Relaxed structures from a DFT study of the As vacancy at the Ga core of the 30° Shockley partial in GaAs (F-43m)

They can include metastable forms and reference structures, such as a clean host or a free molecule. Learned potentials proposed many of the starting structures, and made any amorphous part.

The defect in the perfect supercell (As287Ga288, net moment 1 μB), relaxed in r2SCAN:
575
Lattice="20.8284 -19.6372 0 20.8284 19.6372 0 0 0 16.0337" pbc="T T T"
As 20.818 -17.194 -0.001
As 23.144 -13.912 -0.001
Ga 18.511 -13.104 -0.002
As 11.575 -10.642 0
As 18.516 -10.647 -0.001
Ga 13.889 -9.823 0
Ga 20.83 -9.825 0
As 13.888 -7.367 0
As 20.832 -7.369 0
Ga 9.26 -6.545 0.001
Ga 16.202 -6.548 0.001
Ga 23.147 -6.549 0.001
As 9.256 -4.09 0.001
As 16.198 -4.092 0.001
As 23.14 -4.094 0.001
As 30.109 -4.073 0.003
Ga 4.624 -3.271 0
Ga 11.57 -3.27 0.001
Ga 18.512 -3.273 0.001
Ga 25.452 -3.273 0.004
As 32.389 -0.852 0.002
As 4.625 -0.815 0
As 11.569 -0.814 0.001
As 18.51 -0.817 0.001
As 25.449 -0.818 0.003
Ga 6.94 0.006 0
Ga 13.883 0.006 0.001
Ga 20.825 0 0.001
Ga 27.759 0.007 0.009
As 6.944 2.463 0
As 13.884 2.462 0
As 20.826 2.454 0.001
As 27.767 2.46 0.003
Ga 9.257 3.287 -0.001
Ga 16.198 3.281 0.001
Ga 23.14 3.274 0.002
Ga 30.083 3.275 0.004
As 9.263 5.746 0
As 16.2 5.736 0
As 23.143 5.728 0.001
As 30.086 5.728 0.001
Ga 18.516 6.548 0
Ga 25.457 6.548 0.001
Ga 32.403 6.539 0.001
As 18.519 9 0
As 25.459 9.002 0.001
Ga 20.832 9.818 0.002
Ga 27.774 9.82 0.001
As 20.832 12.271 0
As 27.774 12.274 0.001
Ga 16.226 13.074 0.046
Ga 23.144 13.091 0
As 23.137 15.546 0
Ga 19.665 -16.372 2.004
As 19.672 -13.916 2.003
As 26.616 -13.906 2.003
Ga 15.045 -13.103 2.001
Ga 21.987 -13.094 2.003
As 15.046 -10.646 2.003
As 21.992 -10.639 2.003
As 28.936 -10.627 2.002
Ga 10.418 -9.821 2.005
Ga 17.36 -9.825 2.003
Ga 24.308 -9.818 2.002
Ga 31.249 -9.796 2.004
As 10.418 -7.365 2.005
As 17.36 -7.368 2.004
As 24.313 -7.363 2.001
As 31.254 -7.345 1.994
Ga 12.732 -6.546 2.005
Ga 19.674 -6.549 2.004
Ga 26.631 -6.542 1.997
Ga 33.574 -6.526 2.005
As 5.783 -4.089 2.004
As 12.727 -4.091 2.005
As 19.669 -4.093 2.005
As 26.616 -4.089 2.004
As 33.54 -4.08 1.966
Ga 8.098 -3.27 2.005
Ga 15.041 -3.271 2.005
Ga 21.983 -3.275 2.005
Ga 28.933 -3.265 2.001
Ga 35.858 -3.296 2.004
As 1.144 -0.822 2
As 8.097 -0.814 2.004
As 15.039 -0.816 2.005
As 21.981 -0.82 2.006
As 28.921 -0.814 2.007
As 35.858 -0.837 1.993
Ga 3.461 -0.001 2.002
Ga 10.411 0.007 2.004
Ga 17.353 0.003 2.005
Ga 24.293 0.001 2.006
Ga 31.237 -0.01 2
Ga 38.167 -0.015 2.004
As 31.241 2.449 2.003
As 38.181 2.442 2.002
As 3.466 2.454 2.003
As 10.413 2.464 2.003
As 17.354 2.458 2.005
As 24.297 2.455 2.006
Ga 5.782 3.276 2.004
Ga 12.726 3.286 2.002
Ga 19.669 3.273 2.005
Ga 26.61 3.276 2.006
Ga 33.559 3.253 1.996
As 12.728 5.744 2
As 19.672 5.727 2.005
As 26.614 5.73 2.006
As 33.56 5.712 2.001
Ga 21.986 6.545 2.005
Ga 28.929 6.547 2.006
Ga 8.102 6.556 2.005
Ga 15.04 6.568 1.998
As 15.041 9.028 1.992
As 21.99 8.999 2.005
As 28.931 9.001 2.005
Ga 17.366 9.809 2.01
Ga 24.303 9.82 2.005
As 17.384 12.255 2.029
As 24.303 12.274 2.004
Ga 19.685 13.087 2.01
Ga 26.616 13.093 2.004
As 19.647 15.539 1.992
Ga 21.966 16.36 1.998
As 20.826 -17.186 4.008
Ga 23.14 -16.366 4.008
As 16.202 -13.916 4.008
As 23.144 -13.911 4.008
Ga 18.516 -13.096 4.008
Ga 25.458 -13.09 4.008
As 11.576 -10.643 4.008
As 18.519 -10.64 4.008
As 25.461 -10.636 4.008
Ga 13.89 -9.823 4.008
Ga 20.833 -9.821 4.007
Ga 27.776 -9.815 4.006
As 13.889 -7.367 4.009
As 20.835 -7.366 4.008
As 27.778 -7.361 4.007
Ga 9.261 -6.546 4.009
Ga 16.203 -6.548 4.009
Ga 23.15 -6.547 4.006
Ga 30.093 -6.543 3.999
As 9.255 -4.09 4.009
As 16.198 -4.092 4.009
As 23.142 -4.093 4.009
As 30.084 -4.088 4.005
As 37.025 -4.098 4.01
Ga 4.621 -3.272 4.006
Ga 11.569 -3.27 4.009
Ga 18.512 -3.273 4.01
Ga 25.455 -3.273 4.006
Ga 32.396 -3.27 3.985
As 4.622 -0.817 4.007
As 11.567 -0.814 4.009
As 18.509 -0.817 4.01
As 25.452 -0.818 4.01
As 32.397 -0.819 4.005
As 39.336 -0.824 4.006
Ga 6.937 0.002 4.008
Ga 13.881 0.006 4.008
Ga 20.824 -0.001 4.009
Ga 27.764 0.004 4.008
Ga 34.715 -0.009 3.998
As 34.714 2.446 4.007
As 6.94 2.457 4.008
As 13.881 2.462 4.007
As 20.826 2.453 4.009
As 27.769 2.458 4.009
Ga 9.254 3.278 4.008
Ga 16.195 3.282 4.006
Ga 23.14 3.273 4.009
Ga 30.085 3.273 4.006
Ga 37.028 3.266 4.006
As 9.257 5.733 4.008
As 16.196 5.738 4.004
As 23.144 5.727 4.009
As 30.087 5.727 4.009
Ga 18.516 6.541 4.011
Ga 25.457 6.548 4.009
Ga 32.405 6.538 4.005
Ga 11.571 6.555 4.008
As 11.574 9.01 4.007
As 18.521 8.992 4.013
As 25.46 9.002 4.009
Ga 13.889 9.827 4.007
Ga 20.833 9.816 4.01
Ga 27.775 9.82 4.009
As 13.891 12.279 4.011
As 20.84 12.27 4.013
As 27.775 12.274 4.008
Ga 16.207 13.087 4.014
Ga 23.149 13.091 4.011
As 23.133 15.546 4.004
Ga 18.508 16.358 4.006
Ga 20.821 19.633 4.008
Ga 19.67 -16.368 6.013
As 19.673 -13.913 6.013
As 26.614 -13.908 6.013
Ga 15.047 -13.096 6.013
Ga 21.987 -13.093 6.013
As 15.047 -10.641 6.013
As 21.989 -10.638 6.013
As 28.931 -10.633 6.012
Ga 10.42 -9.823 6.013
Ga 17.362 -9.822 6.013
Ga 24.304 -9.819 6.013
As 10.418 -7.367 6.013
As 17.362 -7.366 6.014
As 24.305 -7.364 6.013
As 31.246 -7.359 6.01
Ga 12.732 -6.547 6.013
Ga 19.678 -6.547 6.014
Ga 26.619 -6.546 6.011
Ga 33.561 -6.546 6.014
As 5.78 -4.089 6.013
As 12.727 -4.091 6.013
As 19.67 -4.092 6.014
As 26.613 -4.091 6.012
As 33.557 -4.091 6.002
Ga 8.095 -3.271 6.013
Ga 15.041 -3.271 6.013
Ga 21.984 -3.274 6.013
Ga 28.925 -3.269 6.005
Ga 35.873 -3.277 6.013
As 1.152 -0.82 6.012
As 8.095 -0.816 6.013
As 15.038 -0.815 6.013
As 21.981 -0.82 6.013
As 28.924 -0.816 6.011
As 35.869 -0.824 6.009
Ga 3.466 0 6.013
Ga 10.409 0.004 6.013
Ga 17.352 0.005 6.013
Ga 24.294 0.001 6.011
Ga 31.238 0.001 6.005
Ga 38.183 -0.005 6.012
As 38.184 2.449 6.012
As 3.469 2.454 6.013
As 10.411 2.459 6.013
As 17.352 2.461 6.013
As 24.298 2.455 6.013
As 31.242 2.455 6.011
Ga 5.783 3.274 6.013
Ga 12.725 3.279 6.013
Ga 19.669 3.269 6.013
Ga 26.611 3.277 6.011
Ga 33.559 3.268 6.01
As 12.727 5.734 6.012
As 19.674 5.721 6.013
As 26.615 5.73 6.013
As 33.56 5.722 6.013
Ga 8.1 6.55 6.013
Ga 21.987 6.544 6.013
Ga 28.93 6.546 6.013
Ga 15.043 6.551 6.013
As 15.045 9.005 6.012
As 21.991 8.998 6.013
As 28.932 9.001 6.014
Ga 10.418 9.823 6.012
Ga 17.362 9.815 6.014
Ga 24.304 9.819 6.013
As 17.365 12.268 6.014
As 24.308 12.274 6.013
Ga 19.678 13.088 6.014
Ga 26.619 13.093 6.013
As 19.669 15.542 6.012
Ga 21.982 16.362 6.013
As 20.826 -17.186 8.018
Ga 23.14 -16.366 8.018
As 16.203 -13.915 8.018
As 23.144 -13.91 8.018
Ga 18.517 -13.095 8.018
Ga 25.458 -13.091 8.018
As 11.576 -10.644 8.019
As 18.519 -10.64 8.018
As 25.461 -10.636 8.018
Ga 13.89 -9.824 8.019
Ga 20.834 -9.82 8.019
Ga 27.776 -9.818 8.018
As 13.889 -7.367 8.018
As 20.836 -7.365 8.02
As 27.776 -7.362 8.017
Ga 9.261 -6.546 8.018
Ga 16.203 -6.548 8.018
Ga 23.152 -6.548 8.021
Ga 30.09 -6.548 8.015
As 9.255 -4.09 8.017
As 16.198 -4.092 8.018
As 23.142 -4.093 8.019
As 30.081 -4.091 8.014
As 37.027 -4.099 8.017
Ga 4.622 -3.272 8.019
Ga 11.569 -3.271 8.018
Ga 18.512 -3.272 8.018
Ga 25.454 -3.271 8.013
Ga 32.389 -3.266 7.995
As 4.622 -0.817 8.019
As 11.567 -0.815 8.018
As 18.509 -0.817 8.017
As 25.451 -0.817 8.017
As 32.399 -0.815 8.014
As 39.339 -0.824 8.017
Ga 6.937 0.002 8.019
Ga 13.881 0.006 8.018
Ga 20.824 -0.001 8.018
Ga 27.761 0.006 8.009
Ga 34.718 -0.004 8.015
As 34.715 2.449 8.017
As 6.94 2.457 8.018
As 13.881 2.462 8.019
As 20.826 2.453 8.018
As 27.768 2.458 8.016
Ga 9.254 3.278 8.018
Ga 16.196 3.28 8.019
Ga 23.14 3.273 8.017
Ga 30.083 3.274 8.012
Ga 37.031 3.267 8.018
As 9.257 5.733 8.018
As 16.198 5.736 8.021
As 23.144 5.727 8.018
As 30.087 5.727 8.018
Ga 18.517 6.54 8.015
Ga 25.457 6.548 8.017
Ga 32.406 6.537 8.02
Ga 11.572 6.552 8.018
As 11.575 9.007 8.017
As 18.522 8.991 8.013
As 25.46 9.002 8.018
Ga 13.891 9.823 8.018
Ga 20.834 9.816 8.016
Ga 27.774 9.82 8.018
As 13.892 12.278 8.018
As 20.841 12.27 8.013
As 27.775 12.274 8.018
Ga 16.211 13.084 8.017
Ga 23.151 13.091 8.015
As 23.136 15.546 8.02
Ga 18.513 16.358 8.018
Ga 20.824 19.634 8.018
Ga 19.668 -16.37 10.022
As 19.673 -13.915 10.023
As 26.615 -13.906 10.023
Ga 15.046 -13.103 10.025
Ga 21.988 -13.093 10.023
As 15.046 -10.646 10.024
As 21.993 -10.638 10.024
As 28.934 -10.629 10.024
Ga 10.418 -9.821 10.022
Ga 17.36 -9.825 10.023
Ga 24.309 -9.818 10.025
As 10.418 -7.366 10.022
As 17.36 -7.368 10.023
As 24.314 -7.363 10.027
As 31.249 -7.357 10.022
Ga 33.572 -6.576 10.039
Ga 12.731 -6.547 10.022
Ga 19.674 -6.549 10.023
Ga 26.634 -6.547 10.03
As 5.783 -4.089 10.022
As 12.727 -4.091 10.022
As 19.67 -4.093 10.022
As 26.606 -4.092 10.024
As 33.583 -4.109 10.008
Ga 8.098 -3.27 10.022
Ga 15.041 -3.271 10.022
Ga 21.984 -3.274 10.023
Ga 28.909 -3.259 9.999
Ga 35.905 -3.276 10.037
As 1.145 -0.822 10.026
As 8.097 -0.814 10.023
As 15.039 -0.816 10.022
As 21.981 -0.82 10.022
As 28.914 -0.809 10.02
As 35.867 -0.826 10.021
Ga 3.462 -0.001 10.024
Ga 10.411 0.007 10.023
Ga 17.353 0.003 10.022
Ga 24.293 0.001 10.021
Ga 31.222 0.012 9.999
Ga 38.182 -0.01 10.022
As 38.182 2.446 10.024
As 3.467 2.454 10.024
As 10.412 2.463 10.024
As 17.354 2.458 10.022
As 24.297 2.455 10.021
As 31.24 2.461 10.024
Ga 5.782 3.276 10.023
Ga 12.726 3.285 10.024
Ga 19.669 3.273 10.022
Ga 26.61 3.276 10.021
Ga 33.565 3.252 10.03
As 12.728 5.743 10.026
As 19.672 5.726 10.022
As 26.614 5.729 10.021
As 33.56 5.711 10.027
Ga 21.986 6.545 10.021
Ga 28.929 6.546 10.022
Ga 8.101 6.553 10.022
Ga 15.041 6.563 10.026
As 15.044 9.022 10.031
As 21.99 8.999 10.021
As 28.931 9 10.022
Ga 10.421 9.826 10.022
Ga 17.368 9.806 10.016
Ga 24.303 9.82 10.021
As 17.388 12.252 10
As 24.303 12.274 10.022
Ga 19.688 13.086 10.016
Ga 26.617 13.093 10.022
As 19.654 15.539 10.03
Ga 21.971 16.361 10.026
Ga 32.217 -3.144 11.742
As 20.819 -17.193 12.028
Ga 23.136 -16.367 12.029
As 16.199 -13.929 12.029
As 23.145 -13.911 12.028
Ga 18.512 -13.104 12.028
Ga 25.462 -13.086 12.029
As 11.575 -10.642 12.026
As 18.516 -10.647 12.027
As 25.471 -10.631 12.03
Ga 13.889 -9.823 12.027
Ga 20.83 -9.825 12.027
Ga 27.788 -9.806 12.035
As 13.888 -7.367 12.026
As 20.832 -7.368 12.027
As 27.804 -7.352 12.038
Ga 9.26 -6.546 12.026
Ga 16.202 -6.548 12.026
Ga 23.147 -6.549 12.028
As 9.256 -4.09 12.026
As 16.198 -4.092 12.026
As 23.14 -4.093 12.027
As 30.035 -4.1 12.044
Ga 4.624 -3.271 12.027
Ga 11.57 -3.271 12.026
Ga 18.512 -3.273 12.026
Ga 25.452 -3.27 12.031
As 4.625 -0.816 12.027
As 11.569 -0.815 12.026
As 18.51 -0.817 12.026
As 25.448 -0.816 12.026
As 32.391 -0.769 12.044
As 39.319 -0.839 12.031
Ga 6.94 0.006 12.027
Ga 13.883 0.005 12.026
Ga 20.825 0 12.026
Ga 27.758 0.008 12.028
Ga 41.638 -0.01 12.032
As 34.713 2.417 12.038
As 6.944 2.462 12.027
As 13.883 2.461 12.027
As 20.826 2.454 12.026
As 27.765 2.459 12.026
Ga 37.023 3.249 12.034
Ga 9.257 3.286 12.028
Ga 16.198 3.28 12.026
Ga 23.14 3.274 12.026
Ga 30.08 3.274 12.031
As 9.263 5.745 12.027
As 16.2 5.736 12.027
As 23.143 5.728 12.026
As 30.086 5.727 12.027
Ga 18.517 6.547 12.027
Ga 25.457 6.547 12.026
Ga 32.403 6.539 12.027
Ga 11.575 6.571 12.032
As 11.583 9.033 12.031
As 18.52 8.999 12.027
As 25.459 9.001 12.026
Ga 20.833 9.818 12.025
Ga 27.774 9.819 12.026
Ga 13.89 9.859 12.042
As 20.833 12.271 12.027
As 27.774 12.274 12.026
Ga 16.226 13.073 11.98
Ga 23.145 13.091 12.027
As 23.138 15.545 12.027
Ga 18.482 16.349 12.041
Ga 30.139 -6.562 12.062
As 36.991 -4.123 12.053
Ga 34.747 -0.048 12.062
As 13.902 12.324 12.057
Ga 19.634 -16.412 14.03
As 19.657 -13.944 14.03
As 26.638 -13.882 14.031
Ga 15.044 -13.101 14.031
Ga 21.974 -13.11 14.03
As 15.045 -10.645 14.03
As 21.984 -10.65 14.03
As 28.995 -10.566 14.031
Ga 10.418 -9.821 14.03
Ga 17.359 -9.824 14.03
Ga 24.301 -9.824 14.031
Ga 31.325 -9.678 14.032
As 10.417 -7.366 14.03
As 17.36 -7.368 14.03
As 24.306 -7.367 14.031
As 31.452 -7.172 14.038
Ga 12.731 -6.547 14.03
Ga 19.674 -6.549 14.03
Ga 26.623 -6.548 14.035
Ga 33.844 -6.053 14.045
As 5.783 -4.089 14.03
As 12.728 -4.091 14.03
As 19.669 -4.093 14.03
As 26.607 -4.092 14.032
Ga 35.512 -3.71 14.041
Ga 8.098 -3.27 14.03
Ga 15.041 -3.271 14.03
Ga 21.983 -3.274 14.031
As 35.761 -1.081 14.037
As 1.151 -0.82 14.03
As 8.098 -0.814 14.03
As 15.04 -0.815 14.03
As 21.981 -0.819 14.031
As 28.91 -0.807 14.034
Ga 38.082 -0.125 14.032
Ga 3.468 0.005 14.03
Ga 10.412 0.006 14.03
Ga 17.354 0.004 14.03
Ga 24.293 0.002 14.032
As 38.142 2.367 14.031
As 3.476 2.463 14.03
As 10.414 2.463 14.03
As 17.354 2.459 14.03
As 24.296 2.456 14.031
As 31.239 2.457 14.032
Ga 5.794 3.293 14.03
Ga 12.727 3.284 14.03
Ga 19.67 3.273 14.031
Ga 26.609 3.276 14.032
Ga 33.56 3.259 14.035
As 12.731 5.741 14.031
As 19.673 5.727 14.03
As 26.614 5.729 14.03
As 33.558 5.716 14.03
Ga 21.986 6.546 14.03
Ga 28.928 6.546 14.031
Ga 8.13 6.598 14.03
Ga 15.044 6.561 14.031
As 15.051 9.017 14.03
As 21.989 9 14.03
As 28.931 9.001 14.03
Ga 17.367 9.831 14.03
Ga 24.302 9.819 14.03
As 17.352 12.279 14.03
As 24.304 12.274 14.03
Ga 19.665 13.081 14.03
Ga 26.617 13.093 14.03
As 19.662 15.536 14.03
Ga 21.977 16.362 14.031
Ga 28.912 -3.255 14.074
Ga 31.219 0.006 14.074
Ga 32.477 -3.333 15.867
Ga 23.135 -16.367 16.032
As 16.199 -13.929 16.031
Ga 25.461 -13.086 16.032
As 25.471 -10.632 16.031
Ga 27.788 -9.804 16.027
As 27.803 -7.353 16.027
Ga 30.122 -6.518 16.001
As 36.979 -4.124 16.022
As 39.316 -0.839 16.031
Ga 34.699 -0.048 16
Ga 41.635 -0.011 16.028
As 34.714 2.417 16.027
Ga 37.02 3.249 16.027
Ga 11.574 6.573 16.028
As 11.582 9.035 16.031
Ga 13.885 9.868 16.013
As 13.9 12.335 16.022
Ga 18.471 16.35 16.014
